Relaxed point defects in Ti7TaC8 (Fm-3m)

Each is one defect in a periodic cell, named by the atoms that it adds and removes. Nearby atoms may have rearranged, and its site needn't be the most stable one. Unless it was free, the lattice is the bulk crystal's, which may come from another functional.

One interstitial H atom (C8HTaTi7), relaxed in r2SCAN with the lattice free:
17
Lattice="-4.3569 -0.0248 4.3569 0.0249 4.3569 4.3569 -4.3569 4.3569 -0.0249" pbc="T T T"
Ti -4.356 4.381 0.012
H -1.536 1.561 1.574
Ti -4.355 2.175 2.187
C -2.193 2.217 2.23
C -4.337 4.362 2.18
C -4.337 2.168 4.374
C -6.529 4.352 4.365
Ta -4.326 4.351 4.363
C -2.143 4.362 4.374
Ti -6.507 6.532 4.367
C -4.327 6.554 4.365
Ti -6.507 4.355 6.544
C -6.509 6.533 6.546
C -4.327 4.352 6.567
Ti -8.628 6.55 6.562
Ti -6.525 8.653 6.562
Ti -6.525 6.55 8.665
